Relaxed structures: amorphous Sb26Ge12S49Se13

A learned potential made each cell by melting and quenching, and DFT then relaxed it at 0 K.

A cell of the glass, with its volume free (12 Ge, 49 S, 26 Sb and 13 Se atoms), relaxed in r2SCAN+rVV10:
100
Lattice="14.2331 0 0 0 14.2331 0 0 0 14.2331" pbc="T T T"
Ge 4.189 3.325 0.053
Ge 8.959 4.07 0.253
Ge 7.221 11.345 0.269
Sb 9.991 12.947 0.266
Se 7.475 13.678 0.456
Se 2.452 1.751 0.603
S 2.215 11.791 0.599
Sb 9.727 7.447 0.696
S 6.127 2.589 0.881
S 3.534 5.247 0.946
S 7.722 5.912 0.97
S 9.184 10.662 1.034
S 12.851 11.298 0.997
S 5.444 10.488 1.306
Sb 0.296 13.124 1.398
S 8.972 2.642 1.968
S 4.439 13.914 2.315
Se 11.672 0.387 2.756
Ge 5.449 1.609 2.76
S 13.055 8.159 2.83
Ge 2.224 2.401 2.865
Sb 11.139 3.013 2.979
Ge 12.937 10.418 3.025
S 2.483 7.387 3.065
S 0.629 3.936 3.173
S 7.381 8.183 3.338
Sb 7.671 5.797 3.633
S 10.195 5.849 3.715
S 4.124 3.113 3.804
Sb 6.065 12.912 3.879
Ge 0.717 8.317 4.034
S 1.458 0.725 4.117
S 6.993 0.982 4.209
Se 0.763 10.705 4.223
S 11.216 11.118 4.246
Sb 5.314 8.826 4.587
Sb 13.893 2.25 4.838
Sb 2.525 5.704 4.87
Sb 10.405 0.073 4.983
S 10.234 2.52 5.255
Se 4.154 12.925 5.641
Se 4.892 6.573 5.843
S 0.623 7.029 5.867
Sb 10.474 5.841 6.231
S 6.629 10.044 6.346
S 8.169 6.691 6.356
S 12.461 13.912 6.375
Sb 12.32 11.44 6.472
S 3.075 9.809 6.589
Se 11.613 8.1 6.727
S 0.69 3.097 6.877
Ge 4.828 11.158 7.032
S 10.101 11.472 7.55
Se 7.411 0.353 7.638
Sb 7.011 5.369 8.14
Sb 2.568 8.009 8.235
Sb 12.888 2.621 8.256
Sb 9.79 9.131 8.286
S 0.308 9.016 8.529
S 1.628 12.343 8.792
S 3.658 0.944 8.903
S 5.247 11.751 9.148
S 12.659 4.882 9.285
Sb 6.038 1.696 9.37
Se 6.051 7.269 9.602
S 1.992 4.381 9.661
Se 9.102 5.284 9.7
Ge 3.516 13.094 9.67
Sb 8.274 13.219 9.741
S 10.157 0.586 9.757
Ge 1.363 10.393 9.902
S 13.975 1.354 9.975
S 11.306 9.522 10.174
S 3.209 9.211 10.32
Ge 0.126 5.03 10.696
S 6.636 0.221 11.184
Sb 1.84 2.404 11.168
S 14.2 7.158 11.35
Sb 11.686 13.632 11.286
Sb 11.226 7.425 11.45
Sb 7.358 6.104 11.59
Sb 10.743 3.02 11.849
Se 0.125 10.771 11.836
S 3.495 13.11 11.929
Se 4.515 3.589 12.02
S 9.94 12.094 12.164
S 6.719 10.788 12.383
S 8.389 3.081 12.564
S 0.245 3.828 12.56
S 8.919 7.968 12.555
Ge 1.548 12.394 12.797
Sb 3.142 6.396 13.009
S 11.377 1.06 13.169
S 5.271 7.625 13.233
Sb 4.564 10.003 13.251
S 0.085 14.003 13.323
S 12.095 8.591 13.483
Sb 13.969 6.94 13.849
Se 11.067 5.046 13.991
S 1.796 8.24 14.135

A cell of the glass, with its volume free (12 Ge, 49 S, 26 Sb and 13 Se atoms), relaxed in r2SCAN+rVV10:
100
Lattice="14.1187 0 0 0 14.1187 0 0 0 14.1187" pbc="T T T"
S 2.148 9.15 0.028
S 14.112 0.002 0.055
Ge 8.167 8.459 0.191
Sb 0.586 11.78 0.451
S 11.432 1.456 0.687
Sb 12.134 8.772 1.108
S 8.343 13.222 1.131
S 4.509 7.295 1.213
S 8.223 6.552 1.261
S 6.862 9.867 1.361
Ge 1.699 0.809 1.492
S 11.528 4.924 1.716
Se 4.011 13.096 1.689
S 0.799 6.441 1.761
S 12.492 11.06 1.761
Ge 10.66 2.907 2.208
S 8.448 2.958 2.296
Ge 2.905 6.382 2.447
S 3.632 4.264 2.572
Sb 9.442 11.416 2.646
S 0.278 2.489 2.715
Sb 5.84 8.299 3.025
Se 11.083 8.299 3.475
Se 4.16 10.257 3.524
S 0.226 13.056 3.553
Se 5.803 1.808 3.714
Ge 11.185 5.948 3.704
Sb 8.257 0.969 3.761
Sb 4.566 13.648 4.025
S 11.386 2.073 4.126
Sb 1.884 3.651 4.138
S 10.83 12.833 4.124
S 0.532 9.472 4.442
S 7.679 11.519 4.418
S 3.002 6.926 4.621
S 2.799 1.384 4.834
S 9.404 5.275 4.843
Sb 0.258 0.885 4.945
Ge 2.647 9.129 4.94
S 12.913 5.261 4.978
Sb 13.667 11.553 5.501
Sb 10.648 3.483 6.046
Sb 9.365 12.436 6.066
S 8.725 1.713 6.167
S 6.127 7.382 6.462
S 1.432 12.824 6.565
Sb 12.914 7.06 6.772
S 10.507 10.355 6.805
S 11.952 14.113 6.909
Sb 6.15 1.77 6.984
S 6.792 4.115 6.978
Sb 5.358 10.218 7.033
Sb 4.56 5.13 7.062
S 2.989 9.487 7.111
S 14.011 2.798 7.716
S 0.84 6.177 7.824
S 3.789 2.734 7.984
Se 4.765 12.661 8.095
S 11.528 5.807 8.328
Se 13.747 10.199 8.439
Ge 12.827 1.095 8.575
Ge 6.231 7.438 8.644
Sb 11.463 11.411 8.832
Sb 1.309 12.176 8.984
S 8.321 6.84 9.131
Sb 13.596 4.721 9.296
S 5.781 9.496 9.343
S 8.358 11.887 9.269
S 6.934 1.206 9.406
S 4.633 6.057 9.371
Ge 6.468 13.1 9.647
S 13.86 13.811 9.999
Se 11.493 2.338 10.171
Sb 4.427 2.962 10.34
Sb 9.67 0.524 10.541
S 10.775 9.684 10.48
S 3.415 0.75 10.695
Se 2.73 9.308 10.719
Se 2.132 4.206 10.792
Ge 8.234 6.665 11.313
Sb 9.007 10.965 11.565
Se 6.207 12.482 11.887
Sb 0.944 2.22 12.132
Se 10.391 6.257 12.147
Se 13.826 7.173 12.121
S 7.053 4.984 12.156
S 7.256 8.521 12.218
Ge 0.935 9.176 12.27
S 13.678 10.924 12.444
S 10.763 13.111 12.375
Se 8.398 1.649 12.545
S 2.693 12.452 12.673
Sb 3.957 10.299 12.809
Sb 4.375 0.192 12.952
S 13.732 3.971 13.337
Sb 1.365 5.665 13.49
Sb 8.966 4.765 13.728
S 2.678 2.229 13.898
Ge 9.719 0.263 13.953
S 10.064 9.572 13.988

A cell of the glass, with its volume free (12 Ge, 49 S, 26 Sb and 13 Se atoms), relaxed in r2SCAN+rVV10:
100
Lattice="14.1051 0 0 0 14.1051 0 0 0 14.1051" pbc="T T T"
Sb 9.537 5.697 0.23
S 10.7 2.651 0.329
Sb 5.613 7.229 0.263
Se 8.11 7.928 0.49
Sb 0.708 2.955 0.817
S 7.352 1.23 0.877
S 3.082 2.317 0.933
Sb 13.21 7.617 0.854
S 10.781 9.407 1.162
Sb 0.697 12.702 1.193
S 1.232 6.374 1.491
S 11.524 5.993 1.702
S 13.871 0.838 1.765
Sb 5.951 4.184 1.829
S 3.145 13.038 1.824
Sb 9.281 2.029 2.207
S 8.494 4.627 2.245
S 9.868 13.401 2.275
Se 3.128 9.448 2.405
S 5.241 6.393 2.543
S 13.554 8.825 3.037
Ge 1.46 7.876 3.097
Sb 2.865 1.57 3.322
S 7.897 10.523 3.395
Sb 10.271 9.981 3.548
Ge 2.919 11.574 3.505
S 5.25 0.939 3.594
S 9.718 7.599 3.906
Sb 8.001 12.908 3.916
Sb 11.599 13.422 4.145
S 3.646 3.861 4.165
S 14.092 3.959 4.158
Se 0.871 12.328 4.353
Se 11.372 1.868 4.568
Ge 1.871 4.792 5.023
S 4.542 11.8 5.023
S 2.077 7.024 5.083
Sb 11.423 5.433 5.53
S 6.63 7.897 5.628
S 9.752 12.781 5.637
Ge 5.328 1.372 5.794
Ge 8.806 7.678 5.926
Sb 13.478 2.415 6.058
S 6.284 3.334 6.195
S 12.723 7.409 6.3
Sb 3.616 9.917 6.343
Sb 14.056 10.649 6.328
S 3.207 0.923 6.387
Sb 8.336 2.059 6.887
S 9.351 5.73 6.856
S 12.949 12.784 6.89
Se 6.797 14.022 6.944
Se 9.646 9.45 7.273
S 12.11 3.933 7.371
Se 1.641 4.435 7.373
S 1.944 11.13 7.671
Ge 5.999 7.973 7.769
S 4.517 6.305 7.921
Ge 2.698 2.4 7.978
Ge 11.588 8.26 8.008
S 5.253 10.049 8.146
S 10.858 0.663 8.207
S 12.946 9.852 8.813
Sb 11.451 12.292 8.826
Se 1.014 1.275 9.16
S 7.487 7.426 9.327
Se 8.138 2.837 9.385
Se 4.463 2.623 9.514
S 3.837 13.02 9.638
Se 11.333 6.664 9.722
S 1.106 7.081 9.808
Ge 10.103 1.682 9.994
Sb 5.736 5.752 9.985
S 7.324 11.879 10.279
S 13.045 13.203 10.482
Sb 3.001 0.921 10.925
Sb 2.628 10.315 10.903
S 11.485 2.942 11.126
Sb 0.359 4.298 11.112
Ge 5.408 12.532 11.143
S 4.654 7.591 11.221
Sb 13.175 7.787 11.157
Ge 2.524 7.009 11.564
Se 9.491 0.01 11.699
S 10.268 10.076 11.8
Sb 14.062 11.398 11.874
Sb 7.776 10.115 12.061
S 2.47 4.926 12.307
S 4.444 11.046 12.496
Se 5.51 0.324 12.625
Sb 7.694 1.799 12.642
S 0.387 2.274 12.573
S 13.082 5.744 12.597
Sb 11.814 0.981 12.836
S 1.927 8.744 12.832
S 1.346 13.09 12.947
S 6.013 4.886 13.564
Ge 10.325 11.086 13.819
S 8.177 11.699 13.942
S 11.905 12.567 14.059

A cell of the glass, with its volume free (12 Ge, 49 S, 26 Sb and 13 Se atoms), relaxed in r2SCAN+rVV10:
100
Lattice="14.1601 0 0 0 14.1601 0 0 0 14.1601" pbc="T T T"
Ge 3.477 3.225 0.057
Ge 1.685 0.102 0.472
Se 3.875 0.954 0.648
Se 12.916 6.214 0.777
Sb 11.686 8.528 0.781
S 7.888 3.405 1.121
S 4.939 7.909 1.224
Sb 9.902 4.908 1.335
S 1.839 12.218 1.348
S 0.156 1.409 1.429
Sb 2.46 8.056 1.439
S 13.733 9.733 1.671
S 4.263 4.386 1.802
S 10.634 0.994 1.894
S 9.013 11.427 2.174
S 5.069 11.804 2.341
Sb 2.06 5.232 2.541
S 7.087 0.381 2.672
Ge 7.163 12.313 2.94
Ge 9.066 1.066 3.458
S 12.625 12.766 3.627
Se 8.384 8.086 3.695
S 2.566 9.106 3.674
Sb 13.892 0.696 3.763
Sb 4.921 9.901 3.975
Se 13.701 6.256 4.112
S 1.953 13.746 4.105
Sb 0.261 11.213 4.177
S 8.806 3.106 4.326
Sb 9.41 10.382 4.572
S 3.105 5.691 4.745
Sb 11.402 5.521 5.124
S 7.299 11.627 5.097
S 9.879 0.007 5.237
Se 12.719 9.378 5.16
S 4.918 0.792 5.443
S 1.819 2.556 5.753
S 12.236 3.305 5.764
Sb 1.317 6.894 5.919
Sb 5.363 3.267 5.977
Ge 7.852 7.674 5.964
S 4.027 11.151 6.018
Sb 2.597 0.304 6.38
Sb 10.033 2.227 6.37
S 5.632 7.875 6.384
S 8.327 5.572 6.66
S 0.408 11.897 6.823
S 8.879 9.212 7.081
Sb 6.647 0.07 7.299
S 11.719 6.719 7.252
Ge 12.844 10.453 7.25
S 7.155 2.491 7.488
Sb 5.87 10.082 7.481
S 12.378 0.634 7.734
S 10.948 11.481 7.725
Ge 1.97 3.534 7.755
S 0.748 5.362 7.859
Sb 1.868 10.101 8.036
Se 4.258 3.825 8.247
Ge 9.872 6 8.272
S 13.743 9.184 8.817
Se 4.733 14.073 9.028
Sb 12.969 2.608 9.121
Se 10.086 3.903 9.336
S 4.465 9.147 9.327
S 1.314 2.122 9.364
Sb 11.296 13.273 9.388
Se 8.459 0.713 9.804
S 2.171 11.784 9.78
S 9.286 7.375 9.895
S 7.62 11.21 10.091
S 13.275 12.259 10.362
Sb 6.063 1.616 10.592
Sb 4.333 11.155 10.787
S 13.371 5.122 11.266
Ge 7.892 13.096 11.284
Se 12.214 1.535 11.475
Sb 1.722 4.817 11.485
S 7.706 4.41 11.59
Sb 9.883 5.56 11.563
S 5.986 7.457 11.919
Ge 13.41 13.724 12.037
Sb 8.548 10.075 12.108
S 4.613 3.856 12.427
Se 12.308 8.747 12.404
S 1.446 14.039 12.391
S 6.231 14.062 12.405
S 1.656 7.108 12.495
S 9.487 12.349 12.632
Ge 13.625 6.776 12.712
S 3.369 9.909 12.721
Sb 6.472 5.499 13.436
Ge 5.252 8.934 13.411
S 1.341 3.641 13.647
S 10.999 3.576 13.732
S 6.741 10.584 13.672
Sb 0.364 11.06 13.893
Se 12.527 12.736 14.001
Sb 9.327 1.795 14.096
Se 9.001 6.886 14.052

A cell of the glass, with its volume free (12 Ge, 49 S, 26 Sb and 13 Se atoms), relaxed in r2SCAN+rVV10:
100
Lattice="14.296 0 0 0 14.296 0 0 0 14.296" pbc="T T T"
Sb 11.336 0.14 0.075
S 7.524 6.244 0.141
S 9.86 12.457 0.203
Ge 5.648 5.002 0.324
Sb 0.845 12.892 0.424
S 1.23 8.266 0.508
Sb 9.484 4.688 0.603
S 1.165 4.521 0.844
S 8.33 2.534 0.913
Se 12.707 10.263 0.907
Sb 0.106 2.256 1.149
Sb 13.323 5.716 1.125
Se 2.538 0.517 1.157
Ge 3.337 7.816 1.225
S 4.571 9.658 1.272
S 12.157 3.528 1.375
S 13.153 13.79 1.696
Ge 0.395 9.695 2.019
S 1.608 11.548 2.348
S 5.6 4.163 2.357
Sb 11.196 11.208 2.858
S 9.284 5.258 2.997
Sb 5.52 12.562 3.123
S 10.384 0.576 3.185
S 7.145 8.483 3.165
S 7.958 12.248 3.189
S 3.381 7.131 3.31
Se 10.621 8.757 3.366
Sb 3.415 4.628 3.451
S 6.749 1.283 3.668
S 0.344 2.152 3.662
Sb 5.07 9.714 3.698
Sb 2.077 0.289 3.829
S 0.037 8.663 3.954
Ge 8.494 14.234 4.029
Sb 10.769 3.669 4.122
S 3.577 1.96 4.718
Ge 8.646 8.889 4.729
Sb 12.785 0.272 4.86
S 12.214 5.573 4.944
S 12.57 11.683 5.002
Ge 0.094 10.431 5.353
S 2.182 11.16 5.455
S 5.065 12.894 5.524
Se 4.857 4.957 5.67
Sb 5.628 0.957 5.828
Se 1.217 5.765 5.803
S 8.978 3.545 5.904
S 8.144 10.602 6.021
S 0.56 14.267 6.245
S 8.608 14.034 6.303
Se 9.092 7.174 6.387
Sb 11.662 8.123 6.724
S 11.838 1.46 6.823
Ge 9.586 1.668 6.864
Sb 13.41 4.617 6.87
Sb 2.428 9.091 6.909
Ge 2.979 4.87 7.091
S 5.664 8.343 7.228
S 0.01 9.554 7.401
S 2.551 2.912 8.059
Sb 8.506 9.328 8.156
S 10.931 9.802 8.362
Se 12.494 6.406 8.52
Sb 0.27 0.434 8.659
Se 2.609 13.615 8.682
S 3.213 6.281 8.847
Ge 5.384 6.844 8.865
S 9.03 1.876 9.009
S 6.79 5.158 8.969
Ge 5.212 9.808 8.975
S 3.027 10.212 8.983
S 6.589 11.429 9.049
Se 13.079 12.621 9.046
Sb 10.105 4.106 9.521
S 12.282 3.096 10.194
Sb 11.434 14.18 10.344
Sb 2.999 3.637 10.433
S 5.515 8.218 10.616
S 5.509 0.487 10.661
S 9.296 7.287 10.693
Se 9.237 12.768 10.739
Ge 3.322 14.285 10.81
S 1.039 5.051 10.86
Sb 7.378 5.839 11.391
S 1.982 1.627 11.551
S 9.025 3.994 11.733
Sb 13.658 3.821 12.126
S 11.428 9.916 12.065
S 3.388 12.592 12.272
Sb 5.868 12.895 12.266
Se 12.848 13.568 12.443
Ge 9.794 11.352 12.531
Se 12.665 6.085 12.896
Sb 9.868 8.198 12.913
S 5.509 3.494 12.967
S 8.12 9.962 13.029
Sb 7.333 1.773 13.094
Se 3.904 6.348 13.756
S 6.092 0.004 14.291

A cell of the glass, with its volume free (12 Ge, 49 S, 26 Sb and 13 Se atoms), relaxed in r2SCAN+rVV10:
100
Lattice="14.3095 0 0 0 14.3095 0 0 0 14.3095" pbc="T T T"
Sb 1.717 2.713 0.021
S 7.408 4.308 0.149
S 1.096 6.801 0.327
S 8.715 8.934 0.346
S 3.651 9.568 0.839
Ge 13.672 7.994 1.046
S 13.899 2.946 1.24
S 14.027 10.184 1.19
Sb 8.35 1.242 1.593
Ge 2.758 7.647 1.582
Sb 7.022 11.743 1.684
S 4.119 5.915 1.781
S 5.332 13.557 1.774
Se 12.509 13.641 1.843
S 10.401 2.481 2.043
Se 3.21 2.312 2.201
Se 9.058 13.179 2.424
Sb 14.216 1.028 2.803
Ge 3.145 10.317 2.905
S 2.062 12.242 2.855
S 10.843 10.203 3.018
Sb 2.467 4.618 3.138
S 13.113 7.434 3.122
S 2.122 8.452 3.59
Sb 13.245 9.892 3.559
Se 7.423 4.287 3.731
Sb 4.139 13.18 3.907
Sb 9.915 3.643 4.162
S 4.853 10.845 4.239
S 12.718 2.026 4.479
S 9.793 7.057 4.528
Ge 9.989 9.238 4.879
S 4.044 4.637 5.023
Sb 6.769 2.063 5.109
S 8.198 10.457 5.127
S 9.128 1.708 5.494
S 6.139 7.42 5.608
S 14.176 13.583 5.566
S 0.016 4.648 5.835
S 1.292 10.382 6.013
Sb 0.176 1.77 6.167
Sb 8.133 6.161 6.263
S 6.639 13.585 6.26
S 10.44 13.252 6.428
Sb 3.691 2.766 6.558
Se 11.694 9.581 6.585
Sb 12.368 6.056 6.899
S 2.506 7.074 6.966
Sb 6.942 9.305 6.979
Se 6.105 3.208 7.428
Sb 0.623 12.305 7.446
Ge 8.437 13.256 7.439
S 10.788 4.471 7.458
Ge 1.203 5.355 7.589
S 2.917 13.319 7.59
Ge 1.719 9.008 7.704
Ge 10.815 11.477 7.709
S 8.716 7.922 7.928
Se 13.091 1.288 8.256
S 2.495 3.798 8.475
S 3.716 9.733 8.464
S 8.771 11.266 8.607
S 13.877 5.82 9.013
S 14.248 9.264 8.996
Sb 5.867 0.336 9.111
Ge 3.568 11.865 9.122
S 8.318 0.346 9.17
S 12.209 11.935 9.406
S 5.677 12.134 9.66
Sb 12.46 3.328 9.793
S 5.646 7.564 9.826
S 3.235 1.461 10.729
S 11.254 1.256 10.793
S 8.021 2.891 11.024
Sb 0.914 0.797 11.102
Se 2.137 11.862 11.065
Sb 10.599 12.498 11.176
Sb 4.406 9.107 11.286
Sb 0.676 9.679 11.302
S 2.305 7.869 11.378
Se 0.233 3.25 11.491
S 5.139 4.581 11.522
Ge 6.358 6.444 11.602
S 8.592 6.436 11.569
S 10.365 10.009 11.757
Sb 4.87 0.004 11.924
Ge 9.843 2.306 12.141
Sb 7.785 9.648 12.514
Ge 6.565 3.313 12.655
S 12.547 12.532 12.714
S 10.987 4.035 12.926
Se 5.582 7.794 13.39
Se 7.087 12.02 13.359
Se 9.478 0.477 13.623
Se 1.236 0.202 13.717
S 5.566 1.628 13.655
Sb 12.528 0.443 13.844
Sb 9.344 5.68 13.832
S 12.111 7.764 13.775
Sb 10.966 9.949 14.218
